Relaxed structures from a DFT study of interstitial H near the interface of Al2O3 on GaN(0001)

They can include metastable forms and reference structures, such as a clean host or a free molecule. Learned potentials proposed many of the starting structures, and made any amorphous part.

A periodic cell (Al52Ga75H5N75O79, charge -1), relaxed in r2SCAN:
286
Lattice="11.4785 0 0 -0.4415 11.47 0 -0.3313 -0.3754 23.6772" pbc="T T T"
N 8.743 2.457 0.109
N 2.534 4.009 0.086
N 10.961 4.791 0.113
N 7.882 5.498 0.052
N 4.774 6.259 0.119
N 0.81 10.111 0.07
N 6.545 0.17 0.237
N 0.341 1.695 0.201
N 6.981 8.553 0.162
N 3.904 9.381 0.21
N 1.702 7.07 0.255
N 10.091 7.846 0.313
N 9.161 10.891 0.293
Ga 5.169 1.481 0.682
Ga 2.165 2.204 0.707
Ga 7.364 3.742 0.666
Ga 4.335 4.478 0.718
Ga 6.563 6.75 0.741
Ga 8.304 0.733 0.849
Ga 10.475 3.019 0.758
Ga 1.231 5.25 0.791
Ga 9.591 6.014 0.792
Ga 3.515 7.559 0.781
Ga 5.688 9.82 0.812
Ga 2.555 10.639 0.775
Ga 10.966 11.347 0.809
Ga 0.378 8.371 0.856
Ga 8.696 9.078 0.877
N 5.192 1.441 2.678
N 2.119 2.205 2.682
N 10.509 2.977 2.72
N 7.406 3.73 2.679
N 4.318 4.493 2.703
N 1.236 5.267 2.741
N 6.54 6.787 2.73
N 3.453 7.56 2.74
N 2.55 10.628 2.735
N 8.295 0.694 2.783
N 9.625 6.02 2.753
N 0.374 8.337 2.789
N 8.737 9.091 2.811
N 5.66 9.856 2.762
N 10.961 11.38 2.754
Ga 5.648 3.22 3.325
Ga 4.776 6.273 3.347
Ga 6.515 0.183 3.368
Ga 3.441 0.943 3.353
Ga 0.359 1.705 3.361
Ga 8.734 2.488 3.368
Ga 2.562 3.983 3.351
Ga 10.951 4.754 3.382
Ga 7.849 5.503 3.35
Ga 1.694 7.044 3.389
Ga 10.071 7.805 3.388
Ga 6.966 8.565 3.395
Ga 3.883 9.352 3.364
Ga 0.804 10.12 3.415
Ga 9.184 10.884 3.399
N 6.525 0.18 5.323
N 3.431 0.937 5.315
N 0.354 1.694 5.324
N 8.748 2.468 5.331
N 5.65 3.223 5.296
N 2.548 3.983 5.319
N 10.951 4.747 5.343
N 7.858 5.515 5.313
N 4.767 6.288 5.311
N 1.674 7.04 5.344
N 10.071 7.806 5.344
N 6.974 8.586 5.348
N 3.874 9.353 5.325
N 0.791 10.107 5.36
N 9.191 10.88 5.353
Ga 7.413 3.737 5.95
Ga 4.323 4.499 5.924
Ga 6.538 6.793 5.946
Ga -0.082 -0.083 5.997
Ga 8.294 0.68 5.965
Ga 5.195 1.447 5.951
Ga 2.111 2.202 5.976
Ga 10.515 2.963 5.981
Ga 1.233 5.258 5.987
Ga 9.618 6.022 5.965
Ga 3.442 7.564 5.951
Ga 0.353 8.317 5.988
Ga 8.752 9.088 5.974
Ga 5.642 9.866 5.959
Ga 2.555 10.627 5.978
N 8.296 0.666 7.922
N 5.18 1.447 7.902
N 2.101 2.198 7.941
N 10.523 2.949 7.947
N 7.42 3.736 7.904
N 4.318 4.508 7.873
N 9.613 6.017 7.919
N 6.547 6.81 7.896
N 3.431 7.57 7.903
N 0.352 8.308 7.945
N 8.77 9.086 7.928
N 5.636 9.878 7.911
N 2.54 10.625 7.93
N -0.07 -0.097 7.955
N 1.222 5.256 7.963
Ga 8.741 2.449 8.545
Ga 5.64 3.231 8.507
Ga 2.577 3.976 8.547
Ga 4.774 6.298 8.49
Ga 6.982 8.612 8.518
Ga 3.869 9.357 8.546
Ga 6.514 0.198 8.564
Ga 3.428 0.929 8.589
Ga 0.354 1.667 8.634
Ga 10.909 4.746 8.583
Ga 7.848 5.525 8.559
Ga 1.683 7.053 8.579
Ga 10.071 7.784 8.588
Ga 0.796 10.079 8.614
Ga 9.197 10.875 8.58
N 5.635 3.251 10.433
N 4.784 6.319 10.412
N 6.485 0.244 10.515
N 3.401 0.923 10.547
N 8.741 2.448 10.485
N 2.604 3.973 10.51
N 7.818 5.529 10.523
N 10.072 7.748 10.544
N 6.99 8.662 10.452
N 3.856 9.367 10.487
N 9.218 10.881 10.527
N 0.35 1.635 10.633
N 10.878 4.741 10.56
N 1.7 7.027 10.564
N 0.804 10.016 10.579
Ga 1.227 5.214 11.009
Ga 10.476 2.925 11.148
Ga 7.394 3.716 11.056
Ga 4.382 4.556 11.073
Ga 6.513 6.864 11.077
Ga 3.492 7.579 11.101
Ga 8.774 9.104 11.097
Ga 5.633 9.915 11.075
Ga 8.282 0.664 11.181
Ga 5.147 1.523 11.182
Ga 2.128 2.213 11.217
Ga 2.541 10.606 11.21
Ga 9.536 6.016 11.286
Ga 0.342 8.234 11.258
Ga -0.509 11.268 11.296
H 8.318 0.606 12.714
O 1.106 5.034 12.841
O 6.585 7.378 12.84
O 4.78 1.969 12.947
O 7.318 3.37 12.881
O 4.783 4.79 12.907
O 3.87 7.486 12.905
O 9.071 8.956 12.925
O 5.327 9.971 12.89
O 1.837 2.463 13.056
O 10.392 3.004 13.085
O 9.03 6.12 13.142
O -0.252 10.712 13.089
O 2.558 10.819 13.092
O 0.223 7.854 13.168
Al 8.14 7.665 13.677
Al 5.604 3.328 13.752
Al 0.504 3.597 13.798
Al 5.291 8.356 13.828
Al 8.724 2.901 13.893
Al 4.013 6.041 13.944
Al 0.833 6.379 13.948
Al 4.159 10.859 13.956
Al 10.565 9.205 14.074
Al 1.128 11.155 14.301
Al 2.847 2.421 14.544
O 8.64 1.327 14.749
O -0.296 5.227 14.827
O 2.411 6.196 14.786
Al 9.325 5.727 14.934
O 6.957 8.607 14.865
O 5.528 0.464 14.999
O 4.109 3.657 14.991
O 4.25 9.399 15.001
O 5.08 6.842 15.069
O 9.637 7.619 15.103
O 3.032 0.744 15.199
O 0.399 0.795 15.163
O 6.634 2.975 15.24
O 8.967 4.004 15.198
O 0.701 9.644 15.225
O 9.429 10.242 15.21
Al 10.128 0.497 15.371
O 1.349 3.155 15.369
Al 7.014 1.166 15.598
O 7.512 5.928 15.658
Al 7.955 9.627 15.951
Al 6.489 7.304 16.156
Al 7.447 4.214 16.321
Al 4.495 0.831 16.489
Al 2.401 6.485 16.541
Al 0.604 1.977 16.63
Al -0.178 5.043 16.634
O 7.252 11.086 16.561
Al 4.357 3.977 16.743
Al 4.055 9.139 16.7
O 10.312 1.43 16.844
O 2.548 8.22 16.837
O 9.712 5.808 16.942
O 0.731 6.458 16.942
Al 0.963 9.136 16.889
Al 9.617 7.595 17.038
O 7.963 8.26 17.088
O 6.137 1.419 17.211
O 3.785 2.364 17.208
O 5.927 4.51 17.408
O 3.246 5.228 17.436
O 5.304 8.02 17.378
O 10.751 8.914 17.41
O -0.046 3.539 17.518
O 3.966 10.758 17.45
O 8.5 3.812 17.793
Al 9.563 2.456 18.04
Al 7.14 0.349 18.093
O 1.504 1.405 18.098
O 1.53 9.88 18.465
Al 9.042 5.368 18.716
O 8.488 1.181 18.762
Al 3.252 2.304 18.898
O 9.709 7.203 18.963
Al 5.045 7.673 19.123
Al 10.266 9.314 19.098
Al 1.517 -0.002 19.206
O 2.116 3.679 19.332
Al 5.882 4.575 19.285
O 5.899 10.763 19.254
O -0.644 11.032 19.289
Al 0.3 3.47 19.409
Al 2.932 5.315 19.418
O 3.71 8.839 19.359
O 8.672 10.109 19.371
Al 4.075 10.665 19.36
O 10.561 2.189 19.517
O 10.689 4.953 19.474
O 4.658 5.99 19.485
O 1.691 6.651 19.474
O 3.356 0.604 19.571
O 4.767 3.165 19.583
Al 9.847 0.495 19.697
O 7.523 5.247 19.701
Al 1.922 8.465 19.653
Al -0.182 6.664 19.806
O 6.516 8.052 19.93
Al 7.105 9.656 19.899
O 0.092 8.495 20.038
O 1.537 -0.212 21.151
O 0.546 3.626 21.319
O 3.099 5.127 21.31
O 3.94 10.663 21.318
O 9.32 0.62 21.425
O 6.704 1.893 21.352
O 5.809 4.513 21.382
Al 5.235 2.812 21.508
O 1.991 8.734 21.465
O 3.399 2.275 21.572
O 8.925 3.864 21.579
O 10.899 6.324 21.57
O 4.685 7.753 21.639
Al 3.136 0.477 21.692
Al 7.551 5.235 21.654
O 8.238 6.977 21.656
O 7.248 9.701 21.656
O 10.089 9.317 21.769
Al 0.467 9.666 21.799
Al 8.317 2.128 21.891
Al 2.257 3.664 21.874
Al 10.592 4.525 21.895
Al 4.634 5.921 21.885
Al 6.643 7.938 21.873
Al 3.616 9.061 22.032
H 6.255 6.374 22.131
Al 8.75 10.463 22.149
Al 9.765 7.556 22.159
H 6.255 -0.216 22.892
H -0.01 1.295 22.856
H 1.345 6.715 22.911
N 3.093 0.515 23.67
N 5.275 2.845 23.661

A periodic cell (Al52Ga75H5N75O79, net moment 1 μB), relaxed in r2SCAN:
286
Lattice="11.4785 0 0 -0.4415 11.47 0 -0.3313 -0.3754 23.6772" pbc="T T T"
N 0.8 10.1 0.047
N 8.733 2.468 0.104
N 2.519 4.007 0.081
N 10.946 4.795 0.114
N 7.86 5.507 0.055
N 6.538 0.183 0.23
N 0.33 1.697 0.191
N 4.735 6.259 0.179
N 6.972 8.575 0.182
N 3.905 9.371 0.196
N 1.68 7.069 0.253
N 10.057 7.85 0.293
N 9.157 10.899 0.286
Ga 5.155 1.489 0.674
Ga 2.154 2.197 0.703
Ga 7.335 3.732 0.669
Ga 8.299 0.739 0.849
Ga 10.468 3.019 0.766
Ga 4.303 4.465 0.753
Ga 1.221 5.248 0.798
Ga 9.591 6.03 0.801
Ga 6.523 6.783 0.823
Ga 3.475 7.577 0.816
Ga 0.352 8.371 0.844
Ga 5.668 9.844 0.83
Ga 2.548 10.634 0.754
Ga 10.967 11.347 0.8
Ga 8.694 9.098 0.893
N 5.184 1.448 2.666
N 2.109 2.207 2.675
N 10.499 2.98 2.718
N 7.393 3.737 2.67
N 4.303 4.493 2.717
N 1.224 5.269 2.741
N 2.541 10.628 2.717
N 10.953 11.382 2.743
N 8.286 0.699 2.777
N 9.61 6.025 2.75
N 6.525 6.795 2.762
N 3.435 7.568 2.756
N 0.355 8.338 2.776
N 8.726 9.098 2.816
N 5.647 9.863 2.768
Ga 3.431 0.943 3.347
Ga 5.637 3.221 3.336
Ga 6.506 0.193 3.371
Ga 0.351 1.705 3.36
Ga 8.725 2.492 3.37
Ga 2.544 3.98 3.362
Ga 10.94 4.755 3.387
Ga 7.841 5.502 3.365
Ga 4.752 6.275 3.369
Ga 1.672 7.048 3.397
Ga 10.059 7.811 3.397
Ga 6.957 8.583 3.416
Ga 3.869 9.361 3.376
Ga 0.795 10.12 3.408
Ga 9.18 10.893 3.403
N 6.517 0.185 5.32
N 3.423 0.939 5.306
N 0.345 1.696 5.318
N 8.738 2.473 5.326
N 5.643 3.226 5.296
N 2.538 3.985 5.321
N 10.941 4.751 5.34
N 7.849 5.517 5.315
N 4.756 6.291 5.319
N 1.663 7.043 5.344
N 10.062 7.809 5.345
N 3.866 9.358 5.327
N 9.184 10.885 5.35
N 6.966 8.591 5.355
N 0.783 10.108 5.351
Ga 4.313 4.499 5.931
Ga 11.39 -0.081 5.996
Ga 8.287 0.684 5.966
Ga 5.185 1.449 5.953
Ga 2.102 2.202 5.977
Ga 10.507 2.965 5.981
Ga 7.405 3.739 5.957
Ga 1.223 5.261 5.991
Ga 9.61 6.025 5.971
Ga 6.53 6.796 5.954
Ga 3.43 7.569 5.957
Ga 0.344 8.322 5.992
Ga 8.746 9.095 5.98
Ga 5.633 9.873 5.965
Ga 2.545 10.631 5.978
N 8.292 0.669 7.919
N 5.174 1.45 7.899
N 2.096 2.198 7.937
N 10.518 2.95 7.942
N 7.413 3.738 7.905
N 4.313 4.509 7.873
N 9.607 6.019 7.919
N 6.541 6.812 7.897
N 3.425 7.573 7.904
N 0.347 8.311 7.944
N 8.765 9.09 7.928
N 5.631 9.882 7.911
N 2.533 10.628 7.926
N -0.075 -0.096 7.951
N 1.216 5.258 7.961
Ga 8.737 2.451 8.545
Ga 5.634 3.232 8.509
Ga 2.571 3.976 8.544
Ga 4.768 6.299 8.491
Ga 6.977 8.615 8.519
Ga 3.863 9.362 8.544
Ga 6.51 0.203 8.562
Ga 3.423 0.93 8.586
Ga 0.348 1.668 8.631
Ga 10.904 4.747 8.582
Ga 7.842 5.526 8.561
Ga 1.677 7.055 8.579
Ga 10.066 7.786 8.589
Ga 0.79 10.082 8.615
Ga 9.193 10.879 8.582
N 5.632 3.251 10.435
N 4.781 6.319 10.412
N 6.486 0.248 10.51
N 3.399 0.923 10.541
N 8.74 2.45 10.482
N 2.602 3.973 10.504
N 7.814 5.53 10.522
N 10.07 7.75 10.542
N 6.989 8.664 10.45
N 3.854 9.372 10.483
N 9.216 10.885 10.528
N 0.346 1.633 10.626
N 10.876 4.741 10.556
N 1.698 7.027 10.561
N 0.801 10.017 10.578
Ga 1.226 5.214 11.003
Ga 10.476 2.925 11.143
Ga 7.392 3.717 11.053
Ga 4.378 4.556 11.07
Ga 6.511 6.866 11.072
Ga 3.49 7.584 11.092
Ga 8.773 9.107 11.094
Ga 5.633 9.92 11.066
Ga 8.28 0.667 11.181
Ga 5.144 1.52 11.176
Ga 2.124 2.211 11.203
Ga 2.539 10.608 11.206
Ga 9.535 6.017 11.276
Ga 0.34 8.235 11.253
Ga -0.51 11.269 11.299
H 8.316 0.616 12.714
O 1.111 5.026 12.834
O 6.585 7.381 12.836
O 7.319 3.363 12.877
O 4.781 4.781 12.909
O 3.88 7.5 12.893
O 9.076 8.959 12.923
O 5.336 9.989 12.881
O 4.78 1.944 12.951
O 1.838 2.45 13.043
O 10.399 2.998 13.08
O 9.034 6.125 13.134
O -0.247 10.708 13.093
O 2.56 10.827 13.088
O 0.227 7.852 13.161
Al 5.607 3.312 13.745
Al 8.144 7.668 13.663
Al 0.515 3.587 13.788
Al 5.297 8.375 13.81
Al 8.732 2.894 13.883
Al 4.028 6.057 13.923
Al 0.843 6.377 13.934
Al 4.166 10.886 13.942
Al 10.573 9.198 14.068
Al 1.138 11.138 14.301
Al 2.857 2.399 14.517
O 8.658 1.325 14.755
O -0.284 5.227 14.821
O 2.426 6.196 14.765
Al 9.341 5.728 14.914
O 6.968 8.613 14.856
O 5.542 0.462 15.007
O 4.119 3.615 14.986
O 4.251 9.413 14.978
O 5.084 6.851 15.065
O 9.652 7.618 15.1
O 3.052 0.737 15.206
O 0.423 0.782 15.173
O 6.647 2.968 15.23
O 8.976 4.009 15.181
O 0.719 9.626 15.228
O 9.447 10.239 15.216
Al 10.15 0.495 15.369
O 1.365 3.144 15.358
Al 7.028 1.166 15.595
O 7.529 5.933 15.655
Al 7.966 9.631 15.944
Al 6.503 7.31 16.131
Al 7.46 4.212 16.29
Al 4.507 0.831 16.493
Al 2.421 6.487 16.515
Al 0.629 1.974 16.63
Al -0.151 5.052 16.622
O 7.26 11.084 16.561
Al 4.347 3.962 16.72
Al 4.073 9.15 16.668
O 10.334 1.432 16.844
O 2.585 8.213 16.848
O 9.736 5.813 16.945
O 0.746 6.485 16.912
Al 0.982 9.108 16.887
Al 9.631 7.602 17.018
O 7.977 8.263 17.084
O 6.149 1.425 17.213
O 3.807 2.36 17.246
O 5.923 4.512 17.371
O 3.231 5.208 17.415
O 5.33 8.047 17.356
O 10.771 8.905 17.423
O -0.01 3.548 17.51
O 3.98 10.749 17.459
O 8.509 3.808 17.769
Al 9.561 2.446 18.028
Al 7.146 0.348 18.085
O 1.52 1.4 18.118
O 1.554 9.859 18.473
Al 9.069 5.358 18.675
O 8.494 1.176 18.76
Al 3.267 2.303 18.927
O 9.711 7.21 18.98
Al 5.067 7.67 19.073
Al 10.275 9.305 19.105
Al 1.531 -0.021 19.208
Al 5.876 4.613 19.206
O 2.128 3.675 19.348
O 5.911 10.768 19.258
O -0.632 11.023 19.296
Al 0.307 3.466 19.39
Al 2.931 5.313 19.384
O 4.648 6 19.42
O 3.741 8.813 19.416
O 8.682 10.106 19.371
Al 4.091 10.65 19.362
O 10.562 2.191 19.507
O 10.7 4.952 19.462
O 1.683 6.639 19.467
O 3.387 0.598 19.593
O 4.786 3.227 19.629
Al 9.858 0.493 19.686
O 7.535 5.215 19.669
Al 1.94 8.447 19.652
Al -0.186 6.662 19.807
O 6.501 8.058 19.946
Al 7.114 9.654 19.883
O 0.109 8.499 20.067
O 1.568 -0.262 21.14
O 6.718 2.022 21.338
O 0.54 3.619 21.315
O 3.076 5.126 21.31
O 3.97 10.629 21.327
O 9.316 0.623 21.416
O 5.809 4.678 21.435
Al 5.226 2.89 21.514
O 2.028 8.671 21.472
O 3.401 2.277 21.56
O 8.951 3.858 21.568
Al 7.617 5.149 21.56
O 10.837 6.321 21.562
Al 3.157 0.459 21.68
O 8.128 6.932 21.66
O 4.794 7.66 21.726
O 7.25 9.714 21.651
O 10.056 9.286 21.753
Al 0.477 9.613 21.775
Al 8.333 2.125 21.891
Al 2.242 3.645 21.868
Al 10.609 4.523 21.903
Al 6.642 8.003 21.906
Al 4.533 5.888 21.979
Al 3.655 9.012 22.016
Al 9.693 7.542 22.141
Al 8.76 10.469 22.144
H 6.439 6.21 22.676
H -0.02 1.3 22.847
H 6.24 -0.222 22.886
H 1.342 6.721 22.91
N 5.253 2.866 23.644
N 3.088 0.514 23.657

A periodic cell (Al52Ga75H5N75O79, charge +1), relaxed in r2SCAN:
286
Lattice="11.4785 0 0 -0.4415 11.47 0 -0.3313 -0.3754 23.6772" pbc="T T T"
N 0.799 10.081 0.026
H 8.529 3.266 0.111
N 2.49 4.011 0.071
N 10.946 4.793 0.109
N 7.84 5.508 0.063
N 6.968 8.588 0.136
N 6.552 0.21 0.217
N 0.41 1.657 0.174
N 4.739 6.281 0.171
N 1.685 7.074 0.243
N 3.915 9.38 0.18
N 10.038 7.827 0.289
N 9.165 10.901 0.263
Ga 5.153 1.484 0.693
Ga 2.199 2.187 0.708
Ga 2.546 10.629 0.739
Ga 8.309 0.724 0.841
Ga 10.633 2.997 0.765
Ga 4.216 4.511 0.764
Ga 1.211 5.269 0.796
Ga 9.576 6.005 0.82
Ga 6.529 6.83 0.781
Ga 3.474 7.599 0.819
Ga 0.339 8.361 0.829
Ga 5.67 9.859 0.818
Ga 10.982 11.327 0.791
Ga 6.99 4.02 0.852
Ga 8.694 9.096 0.88
N 5.181 1.456 2.672
N 2.116 2.215 2.674
N 10.51 2.984 2.701
N 7.361 3.76 2.708
N 4.294 4.509 2.72
N 1.221 5.279 2.736
N 6.523 6.811 2.734
N 2.538 10.633 2.702
N 10.955 11.385 2.73
N 8.288 0.719 2.756
N 9.607 6.026 2.76
N 3.433 7.581 2.753
N 0.35 8.341 2.762
N 8.722 9.109 2.8
N 5.649 9.878 2.753
Ga 6.508 0.203 3.373
Ga 3.425 0.94 3.354
Ga 0.359 1.701 3.366
Ga 8.734 2.501 3.36
Ga 5.595 3.217 3.383
Ga 2.532 3.99 3.374
Ga 10.942 4.764 3.395
Ga 7.841 5.545 3.397
Ga 4.752 6.295 3.371
Ga 1.669 7.059 3.398
Ga 10.059 7.822 3.396
Ga 6.955 8.597 3.412
Ga 3.868 9.374 3.374
Ga 0.795 10.121 3.403
Ga 9.183 10.901 3.397
N 6.518 0.196 5.314
N 3.42 0.945 5.306
N 0.344 1.703 5.315
N 8.736 2.488 5.308
N 5.633 3.235 5.315
N 2.533 3.994 5.323
N 10.939 4.759 5.34
N 7.843 5.532 5.326
N 4.755 6.302 5.315
N 1.66 7.052 5.34
N 10.059 7.82 5.339
N 6.964 8.602 5.347
N 3.866 9.369 5.321
N 0.781 10.116 5.343
N 9.181 10.896 5.338
Ga 4.304 4.516 5.943
Ga 11.389 -0.075 5.997
Ga 8.287 0.696 5.964
Ga 5.18 1.451 5.964
Ga 2.1 2.21 5.983
Ga 10.506 2.973 5.983
Ga 7.404 3.749 5.961
Ga 1.22 5.272 5.997
Ga 9.612 6.037 5.977
Ga 6.523 6.813 5.963
Ga 3.427 7.581 5.958
Ga 0.342 8.332 5.993
Ga 8.744 9.106 5.979
Ga 5.631 9.883 5.966
Ga 2.541 10.637 5.981
N -0.077 -0.087 7.947
N 8.292 0.68 7.911
N 5.172 1.457 7.901
N 2.094 2.207 7.937
N 10.516 2.959 7.938
N 7.412 3.746 7.902
N 4.309 4.52 7.878
N 9.606 6.03 7.919
N 6.538 6.823 7.899
N 3.423 7.583 7.901
N 0.345 8.321 7.941
N 8.764 9.101 7.923
N 5.63 9.891 7.907
N 2.53 10.637 7.925
N 1.214 5.268 7.961
Ga 8.736 2.46 8.546
Ga 5.632 3.242 8.51
Ga 2.567 3.985 8.55
Ga 4.764 6.311 8.495
Ga 6.977 8.626 8.519
Ga 3.861 9.372 8.545
Ga 6.511 0.211 8.561
Ga 3.419 0.938 8.59
Ga 0.347 1.676 8.633
Ga 10.902 4.755 8.583
Ga 7.84 5.536 8.56
Ga 1.674 7.065 8.58
Ga 10.064 7.798 8.589
Ga 0.788 10.091 8.617
Ga 9.192 10.889 8.582
N 5.631 3.261 10.432
N 4.778 6.328 10.413
N 6.99 8.671 10.447
N 6.488 0.255 10.505
N 3.397 0.933 10.542
N 8.739 2.459 10.479
N 2.599 3.98 10.507
N 7.813 5.539 10.517
N 10.069 7.761 10.539
N 3.852 9.382 10.483
N 9.215 10.895 10.526
N 0.346 1.643 10.627
N 10.875 4.749 10.553
N 1.696 7.036 10.56
N 0.8 10.027 10.579
Ga 1.223 5.223 11.003
Ga 10.474 2.934 11.141
Ga 7.392 3.726 11.052
Ga 4.376 4.564 11.069
Ga 6.51 6.873 11.068
Ga 3.487 7.593 11.09
Ga 8.773 9.117 11.092
Ga 5.634 9.927 11.059
Ga 8.279 0.677 11.18
Ga 5.146 1.527 11.17
Ga 2.123 2.22 11.21
Ga 2.537 10.62 11.209
Ga 9.535 6.026 11.269
Ga 0.339 8.245 11.252
Ga -0.512 11.279 11.299
H 8.315 0.63 12.714
O 1.103 5.035 12.834
O 6.584 7.384 12.832
O 4.793 1.942 12.943
O 7.32 3.376 12.875
O 4.773 4.784 12.91
O 3.877 7.507 12.891
O 9.076 8.969 12.921
O 5.345 9.991 12.875
O 1.829 2.46 13.051
O 10.394 3.007 13.077
O 9.032 6.133 13.125
O -0.248 10.718 13.094
O 2.562 10.846 13.094
O 0.227 7.864 13.162
Al 5.603 3.316 13.735
Al 8.142 7.675 13.655
Al 0.504 3.598 13.788
Al 5.297 8.375 13.802
Al 8.73 2.899 13.879
Al 4.022 6.063 13.918
Al 0.838 6.386 13.931
Al 4.176 10.884 13.926
Al 10.574 9.209 14.062
Al 1.135 11.155 14.302
Al 2.833 2.414 14.533
O 8.654 1.334 14.759
O -0.294 5.24 14.818
O 2.421 6.2 14.765
Al 9.339 5.732 14.896
O 6.967 8.616 14.852
O 5.526 0.467 15.005
O 4.109 3.614 14.985
O 4.249 9.414 14.967
O 5.082 6.851 15.06
O 9.653 7.616 15.095
O 0.408 0.795 15.17
O 3.025 0.762 15.231
O 6.643 2.978 15.222
O 8.984 4.01 15.183
O 0.722 9.644 15.232
O 9.445 10.237 15.221
Al 10.139 0.494 15.372
O 1.342 3.161 15.372
Al 7.015 1.175 15.582
O 7.535 5.938 15.643
Al 7.957 9.636 15.942
Al 6.503 7.311 16.117
Al 7.465 4.219 16.277
Al 4.491 0.838 16.488
Al 2.415 6.48 16.514
Al 0.618 1.962 16.633
Al -0.165 5.038 16.617
O 7.25 11.092 16.553
Al 4.344 3.966 16.71
Al 4.068 9.15 16.654
O 2.581 8.208 16.85
O 10.325 1.395 16.871
O 0.752 6.445 16.935
Al 0.991 9.123 16.886
O 9.732 5.819 16.967
Al 9.628 7.603 16.995
O 7.977 8.265 17.081
O 6.136 1.44 17.2
O 3.81 2.373 17.266
O 5.921 4.531 17.349
O 5.33 8.051 17.345
O 3.238 5.21 17.422
O 10.79 8.876 17.426
O -0.054 3.53 17.515
O 3.973 10.749 17.453
O 8.494 3.818 17.774
Al 9.562 2.463 18.019
Al 7.137 0.368 18.067
O 1.514 1.405 18.132
O 1.574 9.86 18.476
Al 9.06 5.362 18.689
O 8.473 1.198 18.764
Al 3.268 2.311 18.938
O 9.701 7.222 19.015
Al 5.074 7.672 19.056
Al 10.274 9.273 19.101
Al 1.535 -0.027 19.21
Al 5.885 4.637 19.16
O 5.908 10.789 19.244
O 8.685 10.108 19.311
Al 4.091 10.651 19.347
O -0.619 10.994 19.286
Al 0.298 3.453 19.387
O 2.124 3.675 19.355
Al 2.927 5.316 19.366
O 4.651 6.006 19.429
O 3.754 8.808 19.43
O 10.547 2.182 19.512
O 10.694 4.946 19.476
O 1.681 6.637 19.469
Al 9.865 0.463 19.616
O 3.398 0.607 19.602
Al 1.951 8.441 19.645
O 4.807 3.271 19.66
O 7.52 5.202 19.699
Al -0.186 6.661 19.811
Al 7.119 9.675 19.837
O 6.505 8.081 19.93
O 0.125 8.499 20.076
O 1.581 -0.279 21.138
O 9.333 0.583 21.347
O 0.526 3.6 21.315
O 3.042 5.129 21.305
O 3.987 10.626 21.321
O 6.73 2.093 21.387
Al 5.225 2.95 21.514
O 2.047 8.649 21.469
O 3.412 2.288 21.562
O 8.95 3.858 21.57
O 5.796 4.764 21.558
Al 7.585 5.12 21.614
O 10.795 6.319 21.561
O 7.251 9.749 21.612
Al 3.174 0.457 21.665
Al 8.399 2.099 21.741
O 8.015 6.897 21.738
O 4.836 7.641 21.746
O 10.028 9.244 21.733
Al 0.48 9.582 21.751
Al 2.227 3.637 21.853
Al 10.606 4.524 21.889
Al 6.634 8.068 21.867
Al 4.47 5.899 21.977
Al 3.672 9.007 21.999
Al 9.628 7.513 22.137
Al 8.774 10.46 22.119
H 0.054 1.269 22.83
H 6.241 -0.191 22.872
H 1.351 6.728 22.9
N 3.113 0.509 23.648
N 8.634 1.98 23.649
N 5.183 2.886 23.668
